Relaxed structures from a DFT study of Cr on Ni's site at the 1/2⟨110⟩ edge dislocation in Ni (Fm-3m)

They can include metastable forms and reference structures, such as a clean host or a free molecule. Learned potentials proposed many of the starting structures, and made any amorphous part.

The defect in the dipole's cell (CrNi743, net moment 477.7 μB), relaxed in RPBE with the first 504 atoms held:
744
Lattice="39.1815 0 0 0.065 24.6281 2.177 0 0 8.7077" pbc="T T T"
Ni 5.108 1.244 0.644
Ni 7.734 1.296 0.631
Ni 10.379 1.299 0.629
Ni 13.014 1.258 0.639
Ni 28.683 6.847 0.636
Ni 23.668 6.92 0.636
Ni 26.174 6.865 0.636
Ni 31.193 6.863 0.636
Ni 33.701 6.915 0.635
Ni 21.172 7.009 0.636
Ni 36.202 7.001 0.634
Ni 18.698 7.128 0.649
Ni 38.684 7.111 0.64
Ni 31.269 0.728 0.726
Ni 33.866 0.796 0.716
Ni 36.464 0.9 0.699
Ni 18.248 1.038 0.679
Ni 39.068 1.021 0.682
Ni 2.495 1.144 0.663
Ni 15.633 1.165 0.658
Ni 1.95 7.242 0.672
Ni 16.267 7.271 0.694
Ni 4.35 7.377 0.751
Ni 13.881 7.39 0.792
Ni 6.726 7.414 0.866
Ni 9.112 7.386 0.933
Ni 11.504 7.396 0.901
Ni 17.029 3.124 1.344
Ni 3.725 3.226 1.322
Ni 14.4 3.247 1.309
Ni 6.372 3.305 1.284
Ni 9.052 3.316 1.261
Ni 11.738 3.307 1.273
Ni 24.807 2.797 1.403
Ni 27.382 2.752 1.409
Ni 29.956 2.751 1.409
Ni 32.53 2.794 1.404
Ni 22.227 2.881 1.39
Ni 35.106 2.874 1.392
Ni 19.637 2.994 1.37
Ni 37.691 2.981 1.375
Ni 1.107 3.103 1.352
Ni 29.931 8.911 1.356
Ni 32.411 8.943 1.363
Ni 34.887 9.013 1.372
Ni 37.35 9.117 1.386
Ni 0.614 9.246 1.412
Ni 17.6 9.268 1.424
Ni 34.765 15.207 1.408
Ni 3.046 9.382 1.454
Ni 15.171 9.404 1.471
Ni 5.475 9.473 1.51
Ni 12.743 9.474 1.529
Ni 37.196 15.342 1.452
Ni 0.458 15.472 1.48
Ni 2.919 15.581 1.495
Ni 5.393 15.655 1.505
Ni 7.874 15.692 1.512
Ni 10.355 15.694 1.513
Ni 12.835 15.663 1.506
Ni 7.901 9.487 1.557
Ni 10.321 9.48 1.565
Ni 7.706 5.32 1.839
Ni 10.4 5.315 1.826
Ni 4.979 5.29 1.928
Ni 13.115 5.297 1.888
Ni 18.449 5.08 2.047
Ni 2.304 5.186 2.016
Ni 15.824 5.208 1.991
Ni 26.131 4.813 2.101
Ni 28.675 4.793 2.104
Ni 31.219 4.811 2.102
Ni 23.583 4.872 2.093
Ni 33.765 4.868 2.095
Ni 21.026 4.964 2.076
Ni 36.318 4.956 2.081
Ni 38.884 5.065 2.058
Ni 33.618 11.035 2.101
Ni 36.073 11.129 2.122
Ni 38.519 11.255 2.146
Ni 6.521 23.87 2.143
Ni 9.123 23.899 2.14
Ni 11.729 23.88 2.143
Ni 1.777 11.389 2.175
Ni 4.22 11.498 2.208
Ni 13.998 11.509 2.219
Ni 6.668 11.551 2.242
Ni 35.863 17.345 2.189
Ni 38.304 17.478 2.225
Ni 1.602 17.592 2.234
Ni 4.101 17.68 2.233
Ni 6.608 17.737 2.232
Ni 11.627 17.743 2.233
Ni 9.118 17.758 2.233
Ni 32.679 23.351 2.227
Ni 35.293 23.446 2.207
Ni 37.903 23.568 2.189
Ni 1.325 23.69 2.171
Ni 3.924 23.797 2.155
Ni 14.329 23.814 2.152
Ni 9.111 11.559 2.261
Ni 11.552 11.55 2.251
Ni 1.19 1.083 2.85
Ni 16.941 1.103 2.846
Ni 3.801 1.199 2.83
Ni 14.324 1.217 2.825
Ni 6.419 1.277 2.813
Ni 9.055 1.302 2.806
Ni 11.7 1.285 2.81
Ni 29.938 6.85 2.813
Ni 24.92 6.888 2.813
Ni 27.428 6.852 2.813
Ni 32.447 6.885 2.813
Ni 22.418 6.961 2.812
Ni 34.953 6.954 2.812
Ni 19.931 7.065 2.817
Ni 37.446 7.053 2.812
Ni 0.732 7.174 2.829
Ni 17.476 7.196 2.843
Ni 34.812 13.142 2.85
Ni 29.968 0.711 2.905
Ni 32.568 0.757 2.899
Ni 35.164 0.845 2.885
Ni 37.765 0.959 2.868
Ni 3.156 7.313 2.882
Ni 15.07 7.342 2.914
Ni 37.253 13.266 2.881
Ni 0.512 13.399 2.909
Ni 2.961 13.516 2.931
Ni 5.305 19.762 2.947
Ni 7.85 19.805 2.942
Ni 10.393 19.809 2.942
Ni 12.938 19.773 2.947
Ni 5.539 7.412 2.986
Ni 12.693 7.405 3.028
Ni 5.42 13.593 2.951
Ni 7.882 13.627 2.967
Ni 10.342 13.628 2.97
Ni 12.802 13.6 2.956
Ni 36.792 19.465 3.01
Ni 0.195 19.583 2.977
Ni 2.755 19.685 2.958
Ni 7.917 7.398 3.088
Ni 10.31 7.385 3.107
Ni 34.149 19.347 3.078
Ni 7.709 3.316 3.446
Ni 10.396 3.313 3.439
Ni 38.988 3.041 3.541
Ni 18.335 3.058 3.535
Ni 2.413 3.166 3.515
Ni 15.718 3.189 3.505
Ni 5.044 3.275 3.48
Ni 13.074 3.287 3.467
Ni 31.171 8.923 3.536
Ni 33.65 8.973 3.544
Ni 28.669 2.746 3.586
Ni 23.518 2.835 3.574
Ni 26.095 2.769 3.584
Ni 31.243 2.767 3.585
Ni 33.817 2.83 3.576
Ni 20.934 2.935 3.558
Ni 36.397 2.925 3.561
Ni 36.121 9.061 3.555
Ni 38.576 9.179 3.574
Ni 1.832 9.315 3.608
Ni 16.385 9.34 3.623
Ni 35.98 15.273 3.609
Ni 38.416 15.409 3.645
Ni 3.975 21.765 3.647
Ni 6.55 21.832 3.638
Ni 11.697 21.841 3.638
Ni 14.274 21.78 3.647
Ni 9.123 21.859 3.636
Ni 4.26 9.437 3.658
Ni 13.957 9.45 3.677
Ni 6.689 9.487 3.714
Ni 9.111 9.482 3.743
Ni 11.531 9.481 3.729
Ni 1.686 15.53 3.666
Ni 4.155 15.623 3.677
Ni 6.633 15.678 3.686
Ni 9.115 15.697 3.69
Ni 11.595 15.683 3.687
Ni 35.373 21.423 3.711
Ni 37.983 21.548 3.684
Ni 1.394 21.666 3.663
Ni 9.055 5.318 4.001
Ni 11.751 5.312 4.023
Ni 6.346 5.315 4.052
Ni 14.48 5.262 4.12
Ni 19.742 5.019 4.241
Ni 37.598 5.008 4.248
Ni 0.997 5.125 4.218
Ni 17.145 5.144 4.201
Ni 3.63 5.245 4.156
Ni 24.858 4.838 4.275
Ni 27.404 4.798 4.28
Ni 29.947 4.797 4.28
Ni 32.491 4.835 4.277
Ni 22.306 4.915 4.263
Ni 35.04 4.909 4.266
Ni 32.387 11.005 4.269
Ni 34.847 11.077 4.288
Ni 37.297 11.19 4.31
Ni 0.557 11.322 4.337
Ni 34.66 17.274 4.329
Ni 2.625 23.747 4.339
Ni 5.222 23.839 4.325
Ni 15.63 23.765 4.337
Ni 7.821 23.89 4.318
Ni 10.426 23.895 4.318
Ni 13.029 23.852 4.323
Ni 2.998 11.449 4.368
Ni 5.444 11.532 4.402
Ni 12.774 11.536 4.413
Ni 15.22 11.467 4.377
Ni 7.89 11.559 4.431
Ni 10.331 11.557 4.436
Ni 37.078 17.414 4.389
Ni 0.359 17.538 4.409
Ni 2.849 17.64 4.411
Ni 5.354 17.713 4.409
Ni 12.881 17.723 4.41
Ni 7.863 17.752 4.409
Ni 10.373 17.755 4.41
Ni 33.986 23.393 4.394
Ni 36.598 23.506 4.375
Ni 39.206 23.63 4.357
Ni 18.248 1.038 5.032
Ni 39.068 1.021 5.036
Ni 2.495 1.144 5.017
Ni 5.109 1.244 4.998
Ni 15.633 1.165 5.012
Ni 7.734 1.296 4.985
Ni 10.379 1.299 4.983
Ni 13.014 1.258 4.993
Ni 28.683 6.847 4.99
Ni 23.668 6.92 4.989
Ni 26.174 6.865 4.99
Ni 31.193 6.863 4.99
Ni 33.701 6.915 4.989
Ni 21.172 7.009 4.99
Ni 36.202 7.001 4.988
Ni 18.698 7.128 5.003
Ni 38.684 7.111 4.994
Ni 1.95 7.242 5.026
Ni 16.267 7.271 5.048
Ni 33.589 13.097 5.01
Ni 36.033 13.2 5.043
Ni 31.269 0.728 5.08
Ni 33.866 0.796 5.069
Ni 36.464 0.9 5.053
Ni 4.35 7.376 5.105
Ni 13.881 7.39 5.146
Ni 38.473 13.333 5.073
Ni 1.735 13.461 5.097
Ni 4.189 13.56 5.118
Ni 6.651 13.615 5.137
Ni 9.112 13.63 5.148
Ni 11.572 13.618 5.142
Ni 14.032 13.571 5.123
Ni 1.477 19.636 5.143
Ni 4.031 19.727 5.128
Ni 6.578 19.788 5.12
Ni 9.122 19.812 5.119
Ni 11.665 19.796 5.121
Ni 6.726 7.414 5.22
Ni 35.48 19.403 5.214
Ni 38.089 19.525 5.168
Ni 9.112 7.386 5.287
Ni 11.504 7.395 5.255
Ni 6.372 3.305 5.638
Ni 9.051 3.316 5.615
Ni 11.738 3.307 5.626
Ni 22.227 2.881 5.744
Ni 35.106 2.874 5.746
Ni 19.637 2.994 5.724
Ni 37.691 2.981 5.728
Ni 1.107 3.103 5.706
Ni 17.029 3.124 5.698
Ni 3.725 3.226 5.675
Ni 14.4 3.247 5.663
Ni 29.931 8.911 5.71
Ni 32.411 8.943 5.716
Ni 34.887 9.013 5.726
Ni 37.35 9.117 5.739
Ni 24.807 2.797 5.757
Ni 27.382 2.752 5.762
Ni 29.956 2.751 5.763
Ni 32.53 2.794 5.758
Ni 0.614 9.246 5.765
Ni 17.6 9.268 5.778
Ni 3.046 9.382 5.808
Ni 15.171 9.404 5.825
Ni 34.765 15.207 5.761
Ni 37.196 15.342 5.806
Ni 0.458 15.472 5.834
Ni 2.919 15.581 5.849
Ni 0.1 21.609 5.85
Ni 2.686 21.719 5.832
Ni 5.263 21.803 5.819
Ni 12.985 21.815 5.818
Ni 7.837 21.851 5.813
Ni 10.41 21.855 5.814
Ni 5.475 9.473 5.864
Ni 7.901 9.487 5.911
Ni 10.321 9.48 5.919
Ni 12.743 9.474 5.883
Ni 5.393 15.655 5.858
Ni 7.874 15.692 5.866
Ni 10.355 15.694 5.867
Ni 12.835 15.663 5.86
Ni 34.06 21.365 5.905
Ni 36.681 21.485 5.874
Ni 7.706 5.32 6.193
Ni 10.4 5.315 6.18
Ni 13.115 5.297 6.241
Ni 15.824 5.208 6.345
Ni 4.98 5.29 6.282
Ni 23.583 4.872 6.447
Ni 33.765 4.868 6.449
Ni 21.026 4.964 6.43
Ni 36.318 4.956 6.435
Ni 18.449 5.08 6.401
Ni 38.884 5.065 6.412
Ni 2.304 5.186 6.37
Ni 26.131 4.813 6.455
Ni 28.675 4.793 6.458
Ni 31.219 4.811 6.456
Ni 33.618 11.035 6.455
Ni 36.073 11.129 6.476
Ni 38.519 11.255 6.5
Ni 1.777 11.389 6.529
Ni 35.863 17.345 6.543
Ni 37.903 23.568 6.542
Ni 1.325 23.69 6.525
Ni 3.924 23.797 6.508
Ni 14.329 23.814 6.506
Ni 6.521 23.87 6.497
Ni 9.123 23.899 6.494
Ni 11.729 23.88 6.496
Ni 4.22 11.498 6.562
Ni 13.998 11.509 6.572
Ni 6.668 11.551 6.596
Ni 9.111 11.559 6.614
Ni 11.552 11.55 6.605
Ni 38.304 17.478 6.579
Ni 1.602 17.592 6.588
Ni 4.101 17.68 6.587
Ni 6.608 17.737 6.586
Ni 11.627 17.743 6.587
Ni 9.118 17.758 6.587
Ni 32.679 23.351 6.581
Ni 35.293 23.446 6.561
Ni 35.164 0.845 7.239
Ni 37.765 0.959 7.222
Ni 1.19 1.083 7.204
Ni 16.941 1.103 7.2
Ni 3.801 1.199 7.184
Ni 14.324 1.217 7.179
Ni 6.419 1.277 7.167
Ni 9.056 1.302 7.16
Ni 11.699 1.285 7.164
Ni 29.938 6.85 7.167
Ni 24.92 6.888 7.167
Ni 27.428 6.852 7.167
Ni 32.447 6.885 7.167
Ni 22.418 6.961 7.166
Ni 34.953 6.954 7.166
Ni 19.931 7.065 7.171
Ni 37.446 7.053 7.167
Ni 0.732 7.174 7.183
Ni 17.476 7.196 7.197
Ni 3.156 7.313 7.236
Ni 34.812 13.142 7.204
Ni 37.253 13.266 7.235
Ni 29.968 0.711 7.259
Ni 32.568 0.757 7.253
Ni 15.07 7.342 7.268
Ni 5.539 7.412 7.34
Ni 0.512 13.399 7.263
Ni 2.961 13.516 7.285
Ni 5.42 13.593 7.305
Ni 7.882 13.627 7.321
Ni 10.342 13.628 7.324
Ni 12.802 13.6 7.31
Ni 0.195 19.583 7.331
Ni 2.755 19.685 7.312
Ni 5.305 19.762 7.3
Ni 7.85 19.805 7.296
Ni 10.393 19.809 7.296
Ni 12.938 19.773 7.301
Ni 7.917 7.398 7.442
Ni 12.694 7.405 7.382
Ni 34.149 19.347 7.432
Ni 36.792 19.465 7.364
Ni 10.31 7.385 7.461
Ni 5.044 3.275 7.834
Ni 7.709 3.316 7.8
Ni 10.396 3.314 7.793
Ni 13.074 3.287 7.821
Ni 28.669 2.746 7.94
Ni 23.518 2.835 7.928
Ni 26.095 2.769 7.938
Ni 31.243 2.767 7.939
Ni 33.817 2.83 7.93
Ni 20.934 2.935 7.912
Ni 36.397 2.925 7.915
Ni 38.988 3.041 7.895
Ni 18.335 3.058 7.889
Ni 2.413 3.167 7.869
Ni 15.718 3.19 7.859
Ni 31.171 8.923 7.89
Ni 33.65 8.973 7.898
Ni 36.121 9.061 7.909
Ni 38.576 9.179 7.928
Ni 1.832 9.315 7.962
Ni 16.385 9.34 7.977
Ni 4.26 9.437 8.012
Ni 13.957 9.45 8.031
Ni 35.98 15.273 7.963
Ni 38.416 15.409 7.999
Ni 1.686 15.53 8.02
Ni 4.155 15.623 8.031
Ni 6.633 15.678 8.04
Ni 9.115 15.697 8.045
Ni 11.595 15.683 8.042
Ni 37.984 21.548 8.038
Ni 1.394 21.666 8.017
Ni 3.975 21.765 8.001
Ni 6.55 21.832 7.992
Ni 11.697 21.841 7.992
Ni 14.274 21.78 8.001
Ni 9.123 21.859 7.99
Ni 6.689 9.487 8.068
Ni 9.111 9.482 8.098
Ni 11.531 9.481 8.083
Ni 35.373 21.423 8.065
Ni 6.346 5.315 8.406
Ni 9.054 5.318 8.355
Ni 11.751 5.312 8.377
Ni 3.63 5.245 8.51
Ni 14.48 5.262 8.474
Ni 24.858 4.838 8.629
Ni 27.404 4.798 8.634
Ni 29.947 4.797 8.635
Ni 32.491 4.835 8.631
Ni 22.306 4.915 8.617
Ni 35.04 4.909 8.62
Ni 19.742 5.019 8.595
Ni 37.598 5.008 8.602
Ni 0.997 5.125 8.572
Ni 17.145 5.144 8.556
Ni 32.387 11.005 8.623
Ni 34.847 11.077 8.642
Ni 37.297 11.19 8.664
Ni 0.557 11.322 8.691
Ni 2.998 11.449 8.722
Ni 15.22 11.467 8.731
Ni 34.66 17.274 8.683
Ni 37.078 17.414 8.743
Ni 33.986 23.393 8.749
Ni 36.598 23.506 8.729
Ni 39.206 23.63 8.711
Ni 2.625 23.747 8.694
Ni 5.222 23.839 8.679
Ni 15.63 23.765 8.691
Ni 7.821 23.89 8.672
Ni 10.426 23.895 8.672
Ni 13.029 23.852 8.677
Ni 5.444 11.532 8.757
Ni 12.774 11.536 8.767
Ni 7.89 11.559 8.785
Ni 10.331 11.557 8.79
Ni 0.359 17.538 8.763
Ni 2.85 17.64 8.765
Ni 5.354 17.713 8.763
Ni 12.881 17.723 8.764
Ni 7.863 17.752 8.763
Ni 10.373 17.755 8.764
Ni 33.589 13.097 9.364
Ni 36.033 13.2 9.397
Ni 38.473 13.333 9.427
Ni 1.735 13.461 9.452
Ni 4.189 13.56 9.472
Ni 6.651 13.615 9.491
Ni 9.112 13.63 9.502
Ni 11.572 13.618 9.496
Ni 14.032 13.571 9.477
Ni 38.089 19.525 9.522
Ni 1.477 19.636 9.497
Ni 4.031 19.727 9.482
Ni 6.578 19.788 9.475
Ni 9.121 19.812 9.473
Ni 11.665 19.796 9.475
Ni 35.48 19.403 9.569
Ni 36.681 21.485 10.228
Ni 0.1 21.609 10.204
Ni 2.686 21.719 10.186
Ni 5.263 21.803 10.173
Ni 12.985 21.815 10.173
Ni 7.837 21.851 10.168
Ni 10.41 21.855 10.168
Ni 34.06 21.365 10.259
Ni 26.06 0.732 0.726
Ni 28.665 0.706 0.728
Ni 23.459 0.803 0.715
Ni 20.857 0.911 0.698
Ni 25.067 15.14 1.348
Ni 24.97 8.947 1.364
Ni 27.449 8.912 1.357
Ni 22.498 9.021 1.375
Ni 20.04 9.13 1.393
Ni 32.337 15.126 1.35
Ni 22.64 15.223 1.406
Ni 20.21 15.352 1.451
Ni 17.767 15.488 1.479
Ni 15.307 15.594 1.495
Ni 28.715 17.221 1.934
Ni 26.311 17.203 1.977
Ni 31.096 17.195 1.988
Ni 23.775 11.043 2.104
Ni 26.234 10.99 2.084
Ni 28.695 10.974 2.074
Ni 31.156 10.986 2.083
Ni 21.322 11.14 2.127
Ni 33.468 17.216 2.102
Cr 23.935 17.251 2.093
Ni 18.88 11.272 2.152
Ni 16.441 11.41 2.183
Ni 21.547 17.351 2.187
Ni 19.094 17.492 2.224
Ni 16.627 17.608 2.233
Ni 14.134 17.693 2.233
Ni 27.406 23.31 2.239
Ni 30.05 23.307 2.239
Ni 24.773 23.358 2.228
Ni 22.154 23.456 2.208
Ni 19.54 23.582 2.188
Ni 16.931 23.709 2.169
Ni 27.478 13.05 2.787
Ni 29.919 13.046 2.788
Ni 25.034 13.075 2.815
Ni 32.365 13.067 2.815
Ni 27.362 0.713 2.905
Ni 24.759 0.761 2.898
Ni 22.159 0.853 2.884
Ni 19.554 0.973 2.865
Ni 22.59 13.154 2.85
Ni 20.15 13.279 2.882
Ni 17.709 13.417 2.911
Ni 15.26 13.531 2.935
Ni 20.638 19.478 3.016
Ni 18.05 19.6 2.981
Ni 15.488 19.702 2.959
Ni 23.304 19.359 3.105
Ni 26.009 19.295 3.185
Ni 28.721 19.288 3.222
Ni 31.426 19.288 3.182
Ni 26.209 8.925 3.536
Ni 28.69 8.908 3.532
Ni 23.733 8.979 3.546
Ni 26.282 15.125 3.499
Ni 28.702 15.124 3.477
Ni 31.122 15.117 3.501
Ni 21.267 9.071 3.56
Ni 18.818 9.197 3.583
Ni 23.855 15.169 3.553
Ni 33.551 15.156 3.557
Ni 21.425 15.281 3.608
Ni 18.991 15.424 3.643
Ni 16.54 15.546 3.665
Ni 14.072 15.634 3.678
Ni 32.738 21.32 3.747
Ni 22.056 21.443 3.716
Ni 19.452 21.563 3.686
Ni 16.856 21.684 3.663
Ni 24.71 21.331 3.752
Ni 27.382 21.292 3.781
Ni 30.068 21.288 3.779
Ni 27.51 17.218 4.12
Ni 29.902 17.212 4.126
Ni 25.126 17.196 4.21
Ni 32.281 17.189 4.221
Ni 25.004 11.011 4.27
Ni 27.465 10.979 4.254
Ni 29.925 10.977 4.254
Ni 22.547 11.085 4.291
Ni 20.1 11.204 4.315
Ni 17.66 11.343 4.344
Ni 22.744 17.281 4.325
Ni 20.331 17.426 4.384
Ni 17.871 17.554 4.408
Ni 15.383 17.655 4.411
Ni 26.088 23.327 4.411
Ni 28.728 23.303 4.417
Ni 31.367 23.322 4.411
Ni 23.462 23.401 4.395
Ni 20.843 23.52 4.377
Ni 18.233 23.647 4.356
Ni 28.698 13.046 4.961
Ni 23.811 13.096 5.016
Ni 26.256 13.058 4.975
Ni 31.141 13.051 4.976
Ni 21.369 13.211 5.044
Ni 26.06 0.732 5.079
Ni 28.665 0.706 5.082
Ni 23.459 0.803 5.069
Ni 20.857 0.91 5.052
Ni 18.93 13.349 5.074
Ni 16.486 13.479 5.1
Ni 14.212 19.742 5.129
Ni 16.767 19.654 5.145
Ni 21.956 19.412 5.224
Ni 19.341 19.54 5.173
Ni 24.664 19.314 5.327
Ni 32.792 19.307 5.309
Ni 27.373 19.289 5.391
Ni 30.069 19.285 5.389
Ni 24.97 8.947 5.718
Ni 27.449 8.913 5.71
Ni 22.498 9.02 5.729
Ni 20.04 9.131 5.746
Ni 25.067 15.134 5.703
Ni 27.492 15.125 5.66
Ni 29.911 15.12 5.661
Ni 32.336 15.127 5.705
Ni 22.64 15.216 5.76
Ni 20.21 15.354 5.804
Ni 17.768 15.488 5.833
Ni 15.308 15.595 5.849
Ni 15.564 21.736 5.831
Ni 26.043 21.303 5.946
Ni 31.408 21.295 5.943
Ni 23.382 21.37 5.905
Ni 20.757 21.497 5.878
Ni 18.153 21.625 5.851
Ni 28.724 21.288 5.962
Ni 26.323 17.206 6.337
Ni 28.706 17.221 6.287
Ni 31.093 17.195 6.342
Ni 26.235 10.99 6.437
Ni 28.695 10.974 6.428
Ni 31.156 10.986 6.437
Ni 23.936 17.223 6.445
Ni 23.775 11.039 6.459
Ni 21.322 11.14 6.48
Ni 18.879 11.272 6.505
Ni 16.441 11.409 6.537
Ni 33.469 17.216 6.456
Ni 21.534 17.351 6.537
Ni 19.538 23.582 6.543
Ni 16.93 23.709 6.523
Ni 19.106 17.493 6.578
Ni 16.63 17.608 6.587
Ni 14.133 17.693 6.587
Ni 27.405 23.31 6.593
Ni 30.049 23.306 6.592
Ni 24.772 23.358 6.579
Ni 22.154 23.454 6.562
Ni 27.479 13.049 7.141
Ni 29.919 13.046 7.142
Ni 22.159 0.853 7.238
Ni 19.554 0.973 7.219
Ni 25.034 13.073 7.171
Ni 32.365 13.067 7.169
Ni 22.588 13.15 7.206
Ni 20.148 13.278 7.237
Ni 27.362 0.713 7.258
Ni 24.759 0.762 7.252
Ni 17.709 13.417 7.265
Ni 15.26 13.531 7.288
Ni 18.051 19.599 7.334
Ni 15.488 19.701 7.313
Ni 23.295 19.354 7.443
Ni 20.644 19.475 7.374
Ni 26.02 19.295 7.546
Ni 31.425 19.288 7.537
Ni 28.72 19.287 7.576
Ni 28.702 15.124 7.832
Ni 26.209 8.925 7.89
Ni 28.69 8.908 7.886
Ni 23.733 8.979 7.9
Ni 21.267 9.071 7.913
Ni 18.818 9.197 7.937
Ni 26.281 15.123 7.854
Ni 31.122 15.117 7.855
Ni 23.854 15.164 7.907
Ni 33.551 15.156 7.91
Ni 21.425 15.279 7.962
Ni 18.991 15.423 7.998
Ni 16.54 15.546 8.019
Ni 14.072 15.634 8.032
Ni 19.453 21.561 8.04
Ni 16.857 21.683 8.017
Ni 24.706 21.336 8.095
Ni 27.381 21.293 8.136
Ni 30.068 21.288 8.133
Ni 32.738 21.32 8.101
Ni 22.07 21.43 8.07
Ni 27.507 17.216 8.478
Ni 29.902 17.212 8.479
Ni 25.004 11.01 8.625
Ni 27.466 10.976 8.607
Ni 29.926 10.976 8.607
Ni 22.547 11.085 8.646
Ni 25.126 17.201 8.561
Ni 32.281 17.189 8.573
Ni 20.098 11.2 8.668
Ni 17.66 11.343 8.698
Ni 22.744 17.273 8.674
Ni 20.33 17.423 8.742
Ni 23.462 23.401 8.75
Ni 20.846 23.517 8.729
Ni 18.234 23.647 8.71
Ni 17.872 17.553 8.761
Ni 15.383 17.654 8.764
Ni 26.085 23.327 8.765
Ni 28.728 23.303 8.771
Ni 31.367 23.322 8.765
Ni 26.261 13.047 9.327
Ni 28.7 13.045 9.315
Ni 31.142 13.051 9.33
Ni 23.811 13.109 9.365
Ni 21.363 13.199 9.395
Ni 18.929 13.349 9.428
Ni 16.486 13.478 9.454
Ni 19.343 19.538 9.527
Ni 14.212 19.742 9.483
Ni 16.768 19.653 9.499
Ni 21.969 19.41 9.582
Ni 24.669 19.317 9.672
Ni 27.382 19.291 9.748
Ni 30.068 19.286 9.743
Ni 32.792 19.306 9.662
Ni 27.492 15.121 10.013
Ni 29.912 15.119 10.015
Ni 20.76 21.495 10.229
Ni 18.153 21.625 10.205
Ni 15.564 21.736 10.185
Ni 26.042 21.305 10.301
Ni 28.726 21.291 10.316
Ni 31.408 21.295 10.296
Ni 23.387 21.373 10.264
